Relaxed surfaces of Sb5Se5S2 (C2/m)

Miller indices refer to the conventional cell with roughly a = 13.6 Å, b = 4.2 Å, c = 12.4 Å, beta = 105.6°. A slab's termination, or an adsorbate's site, needn't be the most stable one. Unless it was free, the lattice is the bulk crystal's, which may come from another functional.

A (31-3) slab (10 S, 25 Sb and 25 Se atoms), relaxed in r2SCAN+D4 with the first 20 atoms held:
60
Lattice="9.158 0 0 -1.7993 13.6196 0 0 0 27.4984" pbc="T T F"
Se 6.301 6.655 11.478
Se 3.462 1.145 11.628
S 2.54 4.784 11.809
Sb 0.495 0.033 12.382
Sb 0.029 4.632 12.495
S 5.343 13.5 13.068
Se 6.221 3.52 13.249
Se 1.582 11.63 13.399
Sb 4.299 10.659 13.607
Sb 3.402 3.11 13.749
Se 7.082 9.92 13.749
Sb 0.706 9.181 13.891
Se 3.423 8.21 14.099
Se 0.584 2.7 14.249
S -0.338 6.339 14.43
Sb 6.775 1.588 15.003
Sb 6.309 6.187 15.116
S 4.265 1.435 15.689
Se 3.343 5.075 15.87
Se -1.296 13.185 16.021
S 1.895 10.504 7.823
Se 2.676 0.361 8.026
Sb 4.162 9.536 8.022
Se 7.208 8.64 8.284
Sb -1.601 13.021 8.314
Sb 0.754 7.691 8.43
Se 3.469 7.042 8.476
Sb 6.584 6.074 8.903
Se 4.427 13.24 8.887
Se -0.092 5.244 8.951
S 5.321 3.278 9.185
Sb 2.956 2.733 9.633
Sb 2.113 12.246 9.616
S -1.172 11.941 10.437
Se -0.078 1.938 10.648
Se 4.382 10.05 10.743
Sb 6.329 1.527 10.835
Se 0.792 8.433 11.045
Sb 7.142 9.239 10.97
Sb 3.452 7.477 11.392
Sb 1.553 12.363 16.107
Sb 7.021 10.6 16.529
Se 4.213 11.406 16.454
Sb 0.475 4.693 16.664
Se 0.623 9.789 16.755
Se 6.882 4.281 16.851
S 6.177 7.899 17.062
Sb 3.849 3.487 17.866
Sb 2.892 7.594 17.882
S 1.484 2.942 18.313
Se 6.896 0.976 18.547
Sb 0.22 0.146 18.595
Se 0.579 6.599 18.612
Se 1.536 12.797 19.022
Sb 4.251 12.149 19.068
Sb 6.606 6.818 19.184
Se 6.955 11.199 19.215
Se 4.129 5.859 19.473
Sb 0.843 10.304 19.477
S 3.11 9.335 19.675

A (001) slab (2 S, 5 Sb and 5 Se atoms), relaxed in r2SCAN+D4 with the first 4 atoms held:
12
Lattice="4.1917 0 0 -2.0959 6.6585 0 0 0 24.2159" pbc="T T F"
Se 0 4.65 10.438
S 0 1.186 12.216
Sb 2.096 2.66 12.697
Se 0 4.761 14.038
Se 2.096 5.302 7.182
Sb 0 3.629 8.077
Se 2.096 1.653 8.932
Sb 2.096 6.55 9.542
Sb 0 0.041 14.661
Se 2.096 1.879 15.253
Sb 0 4.15 16.579
S 2.096 5.555 17.138

A (101) slab (6 S, 15 Sb and 15 Se atoms), relaxed in r2SCAN+D4:
36
Lattice="4.1917 0 0 0 20.2454 0 0 0 25.1722" pbc="T T F"
Se 0 13.723 7.151
S 2.096 17.142 7.586
Se 2.096 0.779 8.346
Se 2.096 4.787 8.642
Sb 2.096 14.546 8.57
Sb 0 2.371 8.688
Sb 0 6.462 8.903
Sb 0 17.985 8.857
Se 2.096 8.861 9.373
Sb 0 10.933 9.763
S 2.096 12.488 10.396
Se 0 15.943 10.637
Se 2.096 18.959 11.067
S 0 2.344 11.212
Se 0 6.24 11.514
Sb 2.096 8.127 11.932
Sb 2.096 16.718 12.442
Sb 0 0 12.586
Se 0 10.123 12.586
Sb 2.096 3.528 12.73
Sb 2.096 12.119 13.24
Se 0 14.005 13.658
S 0 17.901 13.96
Se 2.096 1.286 14.105
Se 0 4.302 14.535
S 2.096 7.758 14.776
Sb 0 9.312 15.409
Se 2.096 11.384 15.799
Sb 0 2.26 16.315
Sb 0 13.783 16.269
Se 2.096 15.458 16.53
Sb 0 17.874 16.484
Sb 2.096 5.699 16.602
Se 2.096 19.466 16.826
S 2.096 3.103 17.586
Se 0 6.522 18.022

A (310) slab (8 S, 20 Sb and 20 Se atoms), relaxed in r2SCAN+D4 with the first 16 atoms held:
48
Lattice="9.158 0 0 -2.3235 11.9172 0 0 0 25.9831" pbc="T T F"
S 4.819 8.818 10.842
Se 0.021 3.601 11.121
Sb 6.462 4.468 11.605
Se 3.679 5.117 11.986
Sb 0.897 5.766 12.367
Se 7.337 6.633 12.852
S 2.54 1.416 13.131
Sb 4.451 8.824 13.423
Se 3.897 11.433 13.379
Sb 0.029 0.849 13.546
Sb 1.079 10.795 13.484
Se -1.74 10.157 13.589
S 1.941 8.257 13.837
Se 6.301 3.04 14.116
Sb 3.584 3.907 14.601
Se 0.801 4.556 14.982
Se 2.9 0.711 7.299
Sb 0.988 10.078 7.343
Sb 6.701 11.489 7.348
Se 4.258 10.573 7.638
S 8.281 2.56 7.651
Sb 5.893 3.145 7.845
S -1.315 9.289 7.817
Se 2.667 4.071 8.276
Sb 0.085 4.685 8.694
Se 6.336 5.517 8.881
Sb 3.505 6.243 9.556
Sb 2.955 1.339 9.875
S 5.439 2 9.994
Se 0.031 0.02 10.056
Se 0.996 7.174 10.127
Sb 4.033 11.118 10.191
Se 1.206 10.598 10.339
Sb -1.5 9.521 10.609
Sb 7.207 5.186 15.462
Se 4.468 6.137 15.903
S 8.871 0.921 16.013
Sb 6.481 0.135 16.236
Se 1.113 10.93 16.243
Sb 1.572 8.302 16.356
Se 4.732 9.522 16.524
Sb -1.725 10.116 16.469
S -0.823 7.755 16.573
Se 3.689 2.625 16.952
Sb 0.624 3.499 17.454
Se 7.301 4.052 17.876
Sb 4.105 4.866 18.195
Se 1.661 5.585 18.665

A (40-1) slab (16 S, 40 Sb and 40 Se atoms), relaxed in r2SCAN+D4 with the first 38 atoms held:
96
Lattice="8.3835 0 0 2.0959 23.4285 0 0 0 27.596" pbc="T T F"
S 4.192 14.093 11.683
S 8.383 14.093 11.683
Se 4.192 4.154 11.838
Se 8.383 4.154 11.838
Se 4.192 0.554 11.908
Se 8.383 0.554 11.908
Se 2.096 17.514 12.134
Se 6.288 17.514 12.134
Se 2.096 7.446 12.429
Se 6.288 7.446 12.429
Se 2.096 11.047 12.359
Se 6.288 11.047 12.359
S 4.192 20.936 12.584
S 8.383 20.936 12.584
Sb 2.096 13.595 13.151
Sb 6.288 13.595 13.151
Sb 2.096 5.075 13.606
Sb 6.288 5.075 13.606
Sb 4.192 23.353 13.798
Sb 8.383 23.353 13.798
Sb 4.192 18.201 13.99
Sb 8.383 18.201 13.99
Sb 4.192 9.682 14.445
Sb 8.383 9.682 14.445
S 2.096 2.34 15.012
S 6.288 2.34 15.012
Se 4.192 12.23 15.237
Se 8.383 12.23 15.237
Se 4.192 15.831 15.167
Se 8.383 15.831 15.167
Se 4.192 5.762 15.463
Se 8.383 5.762 15.463
Se 2.096 22.723 15.688
Se 6.288 22.723 15.688
Se 2.096 19.123 15.758
Se 6.288 19.123 15.758
S 2.096 9.184 15.913
S 6.288 9.184 15.913
Sb 1.455 10.417 7.289
Sb 6.924 10.404 7.299
Sb 8.214 0.178 7.373
Sb 2.739 18.469 7.42
Sb 5.787 18.553 7.501
S 8.112 2.607 7.819
S 4.276 2.59 8.142
Se 2.174 16.137 8.286
Se 6.251 16.162 8.276
Se 1.982 12.549 8.653
Se 6.401 12.545 8.653
Se 3.871 22.835 8.846
Se 6.348 5.418 8.928
Se 2.091 5.493 8.859
S 8.392 9.18 8.857
Se 8.366 19.311 8.88
Se 8.451 22.952 9.04
S 4.214 9.154 9.246
Sb 6.325 2.79 9.536
Se 4.188 19.271 9.464
Sb 2.543 3.11 9.789
Sb 8.403 16.989 9.83
Sb 4.201 11.305 10.252
Sb 8.372 6.344 10.415
Sb 8.388 11.813 10.49
Sb 4.209 16.679 10.58
Sb 2.016 21.797 10.557
Sb 4.226 6.738 10.691
Sb 6.291 21.425 11.294
Sb 4.189 1.852 16.302
Sb 6.253 16.539 16.905
Sb 8.464 1.48 17.04
Sb 6.27 6.598 17.016
Sb 2.092 11.464 17.106
Sb 2.107 16.933 17.181
Sb 6.278 11.972 17.344
Sb 2.077 6.288 17.767
Sb 7.936 20.167 17.807
Se 6.291 4.006 18.132
Sb 4.155 20.486 18.06
S 6.265 14.122 18.35
Se 2.028 0.325 18.556
Se 6.608 0.441 18.75
Se 2.113 3.965 18.716
S 2.088 14.097 18.739
Se 8.388 17.784 18.737
Se 4.132 17.858 18.668
Se 4.079 10.732 18.943
Se 8.498 10.728 18.943
Se 4.228 7.115 19.32
Se 8.305 7.14 19.31
S 6.204 20.687 19.454
S 2.367 20.669 19.777
Sb 4.693 4.724 20.095
Sb 7.74 4.808 20.176
Sb 2.266 23.099 20.223
Sb 3.555 12.873 20.297
Sb 9.024 12.86 20.307

A (10-1) slab (12 S, 30 Sb and 30 Se atoms), relaxed in r2SCAN+D4 with the first 24 atoms held:
72
Lattice="8.3835 0 0 0 15.4804 0 0 0 28.3564" pbc="T T F"
Se 2.096 5.073 12.178
Se 6.288 5.073 12.178
Se 2.096 11.271 12.371
Se 6.288 11.271 12.371
Sb 0 2.685 12.892
Sb 4.192 2.685 12.892
Sb 2.096 13.841 13.001
Sb 6.288 13.841 13.001
S 0 7.837 13.626
S 4.192 7.837 13.626
S 2.096 1.357 13.692
S 6.288 1.357 13.692
Sb 0 10.833 14.317
Sb 4.192 10.833 14.317
Sb 2.096 6.509 14.427
Sb 6.288 6.509 14.427
Se 0 13.404 14.947
Se 4.192 13.404 14.947
Se 0 4.121 15.14
Se 4.192 4.121 15.14
Sb 2.096 2.42 16.178
Sb 6.288 2.42 16.178
Se 2.096 10.161 16.178
Se 6.288 10.161 16.178
Se 0.005 0.056 7.345
Se 4.239 0.059 7.327
Se 4.256 9.742 7.299
Se 8.314 9.73 7.311
Sb 6.279 8.134 7.767
Sb 2.089 7.306 7.942
Sb 0.395 2.611 8.004
Sb 3.827 2.601 7.988
S 6.299 12.61 8.241
S 2.091 12.354 8.268
S 0.201 5.794 8.607
S 4.006 5.81 8.605
Sb 6.293 15.32 9.089
Se 6.299 2.659 9.233
Sb 2.098 14.763 9.218
Sb 4.344 11.401 9.346
Sb 8.263 11.406 9.349
Se 2.12 2.269 9.934
Se 2.088 8.557 10.273
Se 6.271 8.643 10.317
Sb 0.043 6.74 10.988
Sb 4.195 6.754 10.965
Se 0.093 14.348 11.097
Se 4.144 14.368 11.111
Se 4.258 0.614 17.086
Se 0.134 0.745 17.225
Se 8.204 6.81 17.358
Se 4.078 6.84 17.571
Sb 1.792 14.045 17.64
Sb 6.162 14.017 17.865
Sb 8.139 9.251 17.971
Sb 4.11 9.465 18.119
S 6.179 3.554 18.605
S 1.929 3.808 18.55
S 4.224 12.527 18.591
S 0.156 12.529 18.784
Sb 4.407 1.644 19.522
Sb 5.905 6.396 19.527
Sb 1.986 6.154 19.652
Sb 8.342 2.952 19.84
Se 6.172 9.068 19.998
Se 2.229 15.197 20.081
Se 6.229 15.33 20.117
Se 2.206 9.328 20.186
Sb 1.23 11.609 20.857
Sb 3.686 13.194 20.884
Se 4.002 5.672 21.237
Se 0.045 5.068 21.295

A (115) slab (12 S, 30 Sb and 30 Se atoms), relaxed in r2SCAN+D4 with the first 30 atoms held:
72
Lattice="6.9805 0 0 3.2444 24.0033 0 0 0 28.2698" pbc="T T F"
Sb 2.756 9.427 11.667
Se 5.163 13.752 11.949
Se 3.803 6.762 12.078
Sb 6.21 11.087 12.361
Sb 3.894 17.12 12.654
Se 4.425 22.058 12.823
S 5.849 1.497 12.986
Se 7.344 8.512 12.99
S 8.839 15.527 12.994
Sb 8.966 20.513 12.99
Se 6.527 18.969 13.156
Sb 7.059 23.906 13.325
Sb 1.497 5.937 13.618
Se 3.904 10.262 13.901
Se 2.545 3.272 14.03
Sb 4.952 7.597 14.312
Sb 2.635 13.63 14.605
Se 3.167 18.568 14.774
Se 6.086 5.022 14.941
S 7.581 12.037 14.945
Sb 7.708 17.023 14.941
S 7.835 22.01 14.937
Se 5.269 15.479 15.108
Sb 5.8 20.416 15.276
Sb 7.219 2.447 15.569
Se 2.646 6.772 15.852
Se 4.531 23.785 15.981
Sb 3.693 4.107 16.264
Sb 1.377 10.141 16.556
Se 8.888 15.078 16.725
S 1.447 1.208 7.117
Se 6.353 13.981 8.158
Sb 5.118 16.278 8.16
Sb 6.018 23.832 8.542
Sb 1.128 3.119 8.844
S 4.134 22.212 9.11
Se 5.705 2.204 9.298
Se 3.038 15.564 9.556
Sb 3.893 12.914 9.8
Se 6.459 17.233 10.127
Se 5.079 10.253 10.19
Se 2.458 1.544 10.541
Sb 7.368 14.695 10.522
Sb 5.125 20.516 10.785
S 3.096 19.075 10.953
Sb 10.121 23.996 11.042
S 7.574 4.554 11.17
Se 7.814 22.506 11.207
Se 1.776 12.139 11.273
Sb 5.393 3.666 11.53
Se 4.674 1.397 16.653
S 6.184 8.696 16.771
S 6.658 18.545 16.925
Se 3.987 11.942 17.062
Sb 6.51 13.708 17.099
Sb 4.674 16.97 17.212
Sb 9.313 22.846 17.414
Se 1.351 3.309 17.734
Se 3.248 20.32 17.794
Sb 2.567 0.605 18.129
Sb 6.732 6.67 18.069
Se 6.666 22.003 18.414
Se 2.737 8.231 18.8
S 5.689 15.385 18.806
Se 7.658 11.485 18.886
Sb 4.897 9.886 18.998
Sb 3.048 13.035 19.212
Sb 4.561 21.265 19.779
Se 3.342 23.568 19.775
Se 6.336 7.929 20.413
Sb 1.565 9.458 20.718
S 3.94 11.452 20.836

A (115) slab (18 S, 45 Sb and 45 Se atoms), relaxed in r2SCAN+D4 with the first 33 atoms held:
108
Lattice="6.9805 0 0 3.2444 24.0033 0 0 0 34.1233" pbc="T T F"
Sb 2.635 13.63 14.605
Se 3.167 18.568 14.774
Se 6.086 5.022 14.941
S 7.581 12.037 14.945
Sb 7.708 17.023 14.941
S 7.835 22.01 14.937
Se 5.269 15.479 15.108
Sb 5.8 20.416 15.276
Sb 7.219 2.447 15.569
Se 2.646 6.772 15.852
Se 4.531 23.785 15.981
Sb 3.693 4.107 16.264
Sb 1.377 10.141 16.556
Se 8.888 15.078 16.725
Se 4.827 1.532 16.892
S 6.322 8.547 16.896
Sb 6.449 13.534 16.892
S 6.576 18.52 16.888
Se 4.01 11.989 17.059
Sb 4.541 16.926 17.227
Sb 9.205 22.96 17.52
Se 1.387 3.282 17.803
Se 3.272 20.295 17.932
Sb 2.435 0.617 18.215
Sb 7.099 6.651 18.507
Se 7.63 11.588 18.676
S 5.064 5.057 18.847
Sb 5.191 10.044 18.843
S 5.318 15.03 18.839
Se 6.813 22.045 18.843
Se 2.752 8.499 19.01
Sb 3.283 13.437 19.179
Sb 7.947 19.47 19.471
S 1.831 1.228 7.104
Se 6.359 13.89 8.225
Sb 5.17 16.176 8.182
Sb 6.499 23.913 8.579
Sb 1.535 3.133 8.717
S 4.703 22.194 8.974
Se 6.043 2.35 9.179
Se 2.95 15.428 9.312
Sb 3.907 12.93 9.725
Se 5.105 9.949 10.194
Se 6.316 17.232 10.267
Se 2.796 1.664 10.507
Sb 7.381 14.422 10.742
Sb 5.566 20.774 10.84
S 3.439 19.302 10.941
Sb 0.148 0.124 10.958
S 0.822 4.781 11.041
Se 1.677 12.061 11.038
Se 8.049 22.699 11.219
Sb 5.71 3.665 11.477
Sb 2.854 9.197 11.554
Se 5.087 13.676 11.939
Se 3.84 6.686 12.089
Sb 4.321 17.335 12.239
Sb 6.2 10.767 12.395
S 6.383 1.62 12.802
Se 4.65 22.332 12.844
S 8.626 15.33 13.098
Sb 9.224 20.468 13.069
Se 6.542 18.917 13.162
Se 7.455 8.582 13.288
Sb 7.089 23.838 13.41
Sb 1.536 5.77 13.457
Se 3.851 10.203 13.746
Se 2.576 3.279 14.001
Sb 4.901 7.492 14.448
Se 3.352 23.878 19.742
Se 8.929 16.924 19.962
Sb 4.425 21.353 20.13
Se 6.405 8.143 20.591
Sb 3.97 6.436 20.677
Sb 5.817 2.707 20.805
Se 1.517 5.085 20.817
S 4.094 11.565 20.767
S 3.764 1.436 20.883
Se 5.495 18.779 20.921
Sb 1.927 9.811 21.257
Sb 6.933 16.181 21.503
Se 9.07 20.468 21.75
Se 7.883 13.603 21.919
Se 5.025 4.556 22.569
Sb 3.215 18.174 22.6
S 5.34 22.209 22.736
Sb 2.626 3.144 22.789
S 2.828 8.087 22.857
Se 7.129 1.424 22.958
Sb 0.889 6.439 23.043
Se 4.296 15.141 22.997
Sb 7.599 23.214 23.103
Sb 5.535 12.642 23.208
Sb 5.893 19.769 23.37
Se 6.511 9.96 23.495
Se 7.811 17.184 23.748
Sb 2.157 14.213 24.167
Se 2.961 11.679 24.299
S 1.857 4.842 24.604
Se 3.67 1.362 24.665
Sb 6.072 2.556 25.065
Se 7.834 21.694 25.271
Sb 7.73 10.818 25.539
Sb 3.941 23.08 25.526
Se 6.511 13.094 25.645
S 6.795 1.046 26.814
Sb 6.345 22.906 27.042
Se 4.35 21.268 27.299

A (203) slab (8 S, 20 Sb and 20 Se atoms), relaxed in r2SCAN+D4 with the first 25 atoms held:
48
Lattice="4.1917 0 0 -2.0959 25.9636 0 0 0 29.2762" pbc="T T F"
Sb 0 20.021 11.777
Sb 2.096 16.768 12.317
S 0 2.155 13.148
Se 0 6.048 13.124
Sb 2.096 8.042 13.078
Se 2.096 21.44 13.176
Se 0 10.011 13.279
Se 0 13.973 13.435
S 0 17.866 13.411
Se 0 24.544 13.383
Sb 2.096 11.98 13.481
Sb 2.096 3.253 14.242
Sb 0 0 14.781
Sb 0 22.711 15.321
Se 2.096 11.991 16.128
Sb 0 13.984 16.081
Se 2.096 1.419 16.18
S 2.096 8.097 16.152
Se 2.096 15.953 16.283
Se 0 4.523 16.387
Se 2.096 19.915 16.439
S 2.096 23.809 16.415
Sb 0 17.922 16.485
Sb 0 9.195 17.246
Sb 2.096 5.942 17.785
S 2.096 15.951 6.811
Se 0 11.491 7.743
Sb 0 16.745 8.043
Sb 2.096 13.301 8.476
Se 0 14.874 9.856
S 0 22.159 10.072
Sb 0 10.356 10.216
Se 2.096 8.139 10.444
Se 2.096 18.565 10.406
Sb 0 5.511 10.591
S 2.096 12.028 10.68
Se 2.096 3.859 10.943
Sb 2.096 23.17 11.204
Sb 0 2.733 18.313
Sb 2.096 19.879 19.036
Se 0 7.373 19.14
Se 0 17.981 19.117
Se 0 21.96 19.256
Sb 2.096 23.796 19.262
Se 0 25.91 19.382
S 2.096 3.794 19.474
Sb 0 25.707 21.91
Se 2.096 24.033 22.051

A (201) slab (6 S, 15 Sb and 15 Se atoms), relaxed in r2SCAN+D4 with the first 14 atoms held:
36
Lattice="4.1917 0 0 -2.0959 15.3073 0 0 0 28.8614" pbc="T T F"
Se 2.096 0.756 11.531
Se 0 9.797 12.235
Se 0 3.53 12.939
Sb 2.096 11.529 13.194
Se 0 13.38 13.933
Sb 0 1.083 14.002
S 2.096 6.909 14.126
Sb 2.096 4.286 14.783
S 2.096 1.663 15.44
Sb 0 7.49 15.564
Se 2.096 10.5 15.633
Sb 0 12.352 16.372
Se 0 5.043 16.626
Se 2.096 14.083 17.33
Se 2.096 5.052 7.478
Sb 0 6.685 7.853
Se 0 13.936 8.069
S 0 2.387 8.742
Se 2.096 9.267 8.796
Sb 2.096 15.004 9.549
Sb 0 11.392 9.641
Sb 2.096 3.009 10.128
Se 0 6.222 10.414
S 2.096 12.605 10.707
Sb 2.096 8.051 11.058
Sb 2.096 0.518 18.028
Se 2.096 7.883 18.006
Se 0 2.397 18.93
Sb 2.096 5.482 19.028
S 0 11.326 19.423
Sb 0 8.537 19.966
S 0 5.978 20.559
Se 0 14.979 20.727
Sb 2.096 11.647 20.817
Sb 0 1.268 21.215
Se 2.096 9.187 21.772

A (112) slab (8 S, 20 Sb and 20 Se atoms), relaxed in r2SCAN+D4 with the first 18 atoms held:
48
Lattice="6.9805 0 0 -0.5312 14.7451 0 0 0 27.9485" pbc="T T F"
Sb 0 0 12.046
Sb 4.952 8.272 12.035
Sb 1.497 6.473 12.057
Se 4.01 13.394 12.812
Sb 1.377 11.498 13.085
S 5.849 2.147 13.239
Se 2.545 4.19 13.493
Se 6.086 6.158 13.634
Se 2.646 8.126 13.776
S 6.322 10.17 14.029
Sb 3.814 0.819 14.183
Se 0.649 13.668 14.456
Sb 0.239 4.044 15.233
Sb 3.693 5.844 15.211
Sb 5.191 12.317 15.222
Se 2.752 10.965 15.989
Sb 0.118 9.069 16.261
S 4.059 14.463 16.415
Se 4.934 8.895 7.104
Se 1.476 10.978 7.566
S 0.513 14.246 7.899
Sb 2.793 8.751 8.642
Sb 6.032 10.449 8.821
Sb 1.117 1.843 8.966
Sb 1.992 12.965 9.283
Se 5.651 1.234 9.701
Se 0.124 8.538 10.341
S 0.437 4.251 10.389
Se 3.739 6.519 10.436
Se 3.608 10.317 10.542
S 0.167 12.294 11.004
Se 2.395 0.995 11.069
Sb 5.284 3.548 11.088
Se 1.207 1.82 16.524
Se 4.782 3.593 16.848
S 5.012 8.034 16.828
Se 1.454 5.619 17.103
Sb 2.013 13.064 17.433
Se 6.486 11.374 17.726
Sb 6.636 1.374 18.521
Sb 2.647 3.815 18.624
Sb 3.87 9.953 18.581
Sb 5.332 5.311 18.736
Se 1.646 8.522 19.168
S 3.044 12.294 19.473
Se -0.026 3.532 19.967
Sb 0.295 10.454 20.197
Se 5.177 9.126 20.75

A (112) slab (12 S, 30 Sb and 30 Se atoms), relaxed in r2SCAN+D4 with the first 18 atoms held:
72
Lattice="6.9805 0 0 -0.5312 14.7451 0 0 0 34.301" pbc="T T F"
Sb 0.239 4.044 15.233
Sb 3.693 5.844 15.211
Sb 5.191 12.317 15.222
Se 2.752 10.965 15.989
Sb 0.118 9.069 16.261
S 4.059 14.463 16.415
Se 1.286 1.762 16.669
Se 4.827 3.73 16.81
Se 1.387 5.697 16.952
S 5.064 7.741 17.205
Sb 2.024 13.135 17.36
Se 6.371 11.239 17.632
Sb 5.961 1.616 18.409
Sb 2.435 3.415 18.388
Sb 3.932 9.888 18.399
Se 1.493 8.537 19.165
Sb 5.84 6.641 19.437
S 2.801 12.035 19.592
Se 4.848 9.069 7.035
Se 1.436 10.954 7.63
S 0.562 14.154 7.875
Sb 2.733 8.787 8.535
Sb 1.039 1.747 8.835
Sb 6.033 10.45 8.881
Sb 2.038 13.051 9.424
Se 5.642 1.29 9.795
Se -0.014 8.437 10.254
S 0.549 4.256 10.41
Se 3.735 6.3 10.365
Se 3.497 10.138 10.633
Se 2.373 0.95 10.938
S 0.288 12.213 11.056
Sb 5.42 3.747 11.458
Sb 1.56 6.181 11.942
Sb 4.811 8.152 11.93
Sb 6.403 14.744 11.946
Se 3.963 13.355 12.829
Sb 1.469 11.494 13.223
S 6.022 2.011 13.422
Se 5.935 5.797 13.436
Se 2.514 4.14 13.483
Se 2.598 7.977 13.909
S 6.336 10.15 14.011
Sb 3.841 0.793 14.171
Se 0.637 13.71 14.451
Se 3.525 1.247 19.724
Se -0.375 14.082 19.924
Se 0.09 3.248 20.191
S 3.732 5.348 20.477
Sb 0.624 10.714 20.468
Se 5.12 8.88 20.685
Sb 1.487 1.285 21.589
Sb 2.449 7.566 21.602
Sb 4.633 14.019 21.629
Se 0.213 6.238 22.158
Sb 4.489 4.268 22.688
S 1.471 9.768 22.712
Se 5.531 11.815 22.728
Se 2.028 13.6 23.161
S 2.476 3.082 23.307
Se 6.32 0.832 23.591
Sb 6.334 8.473 23.698
Se 3.856 6.599 24.057
Sb 4.044 11.084 24.716
Sb 1.096 5.295 25.002
Sb 0.086 13.717 24.992
Sb 3.284 0.318 25.169
S 0.386 7.618 25.743
Se 5.901 3.892 25.752
Se 4.235 13.143 26.297
Sb 4.536 5.896 26.594
Se 2.392 4.635 27.192

A (31-1) slab (8 S, 20 Sb and 20 Se atoms), relaxed in r2SCAN+D4 with the first 22 atoms held:
48
Lattice="9.158 0 0 3.9565 11.7446 0 0 0 25.3763" pbc="T T F"
Sb 9.187 2.364 10.725
Se 6.301 4.629 10.718
Se 6.221 1.033 10.904
Sb 3.584 5.591 10.966
Sb 3.402 0.443 11.168
Se 9.959 6.315 11.168
Sb 7.177 7.04 11.371
Se 4.54 11.597 11.433
Se 4.46 8.002 11.619
Sb 10.732 10.266 11.611
S 8.221 9.823 12.157
S 8.82 3.029 13.219
Sb 6.309 2.586 13.765
Se 3.423 4.85 13.758
Se 3.343 1.255 13.943
Sb 9.864 5.812 14.005
Sb 0.524 0.664 14.208
Se 7.082 6.537 14.208
Sb 4.299 7.261 14.411
Se 6.864 0.074 14.473
Se 10.74 8.223 14.658
Sb 7.854 10.488 14.651
S 5.436 2.762 7.68
Se 8.868 0.972 7.94
Sb 3.021 3.035 7.937
Se 8.905 4.413 7.851
Sb 6.366 5.145 8.109
Se 3.334 5.712 8.129
Sb 6.41 0.018 8.15
Se 7.161 11.621 8.443
Sb 9.793 6.774 8.533
Sb 4.866 10.479 8.583
Se 7.251 7.867 8.899
S 10.973 9.608 9.217
S 2.587 2.908 10.47
S 5.296 9.944 14.907
S 6.068 3.244 16.159
Se 9.789 4.985 16.477
Sb 3.017 2.373 16.793
Sb 7.248 6.078 16.844
Se 0.722 1.231 16.933
Sb 6.675 1.09 17.226
Se 4.549 7.14 17.247
Sb 10.675 7.707 17.268
Se 4.216 0.135 17.436
Sb 4.862 9.817 17.439
Se 8.136 8.439 17.526
S 11.605 10.09 17.697

A (313) slab (10 S, 25 Sb and 25 Se atoms), relaxed in r2SCAN+D4 with the first 22 atoms held:
60
Lattice="9.158 0 0 -2.8478 16.3014 0 0 0 26.1552" pbc="T T F"
Se 5.696 2.71 11.152
Se -0.503 7.363 11.52
Sb 3.25 10.602 11.563
Sb 0.525 14.691 11.94
Sb -0.495 3.73 12.026
S 2.016 4.432 11.993
S -1.985 13.989 11.973
Sb 5.938 7.819 12.402
Se 0.533 11.058 12.445
Se 3.492 15.711 12.814
Sb 0 0 13.078
Se 3.155 8.151 13.078
Se 2.819 0.591 13.342
Se 5.777 5.244 13.71
Sb 0.372 8.482 13.753
Sb 6.805 12.571 14.13
Sb 5.785 1.61 14.216
S 8.296 2.312 14.182
S 4.295 11.869 14.163
Sb 3.06 5.7 14.592
Se 6.813 8.938 14.635
Se 0.614 13.591 15.004
Se 5.337 11.372 7.342
S 6.394 1.697 7.627
Sb 8.666 2.637 7.571
Sb 2.873 11.781 8.005
Se 2.763 3.574 8.466
Sb 5.662 4.218 8.829
Se -0.35 12.454 8.943
Se 8.31 4.731 9.111
Se 2.43 9.494 9.291
Sb 6.23 12.716 9.387
S 0.898 16.078 9.692
Sb 6.193 0.43 9.846
Sb 2.42 5.76 9.892
S 4.838 6.242 10.095
Sb -0.402 10.118 10.157
Se 3.226 13.084 10.216
Se 0.086 1.482 10.62
Sb 2.794 2.06 10.781
Se 6.18 10.69 11.153
Se 0.13 5.612 15.003
Sb 3.517 14.242 15.374
Se 6.225 14.82 15.536
Se 3.084 3.217 15.939
Sb 6.712 6.183 15.998
S 1.472 10.059 16.061
Sb 3.89 10.541 16.263
Sb 0.117 15.871 16.31
S 5.413 0.223 16.464
Sb 0.08 3.586 16.768
Se 3.88 6.807 16.865
Se -1.999 11.571 17.044
Se 6.661 3.847 17.213
Sb 0.648 12.083 17.327
Se 3.548 12.728 17.689
Sb 3.437 4.52 18.15
S -0.084 14.604 18.528
Sb -2.356 13.664 18.584
Se 0.974 4.929 18.813
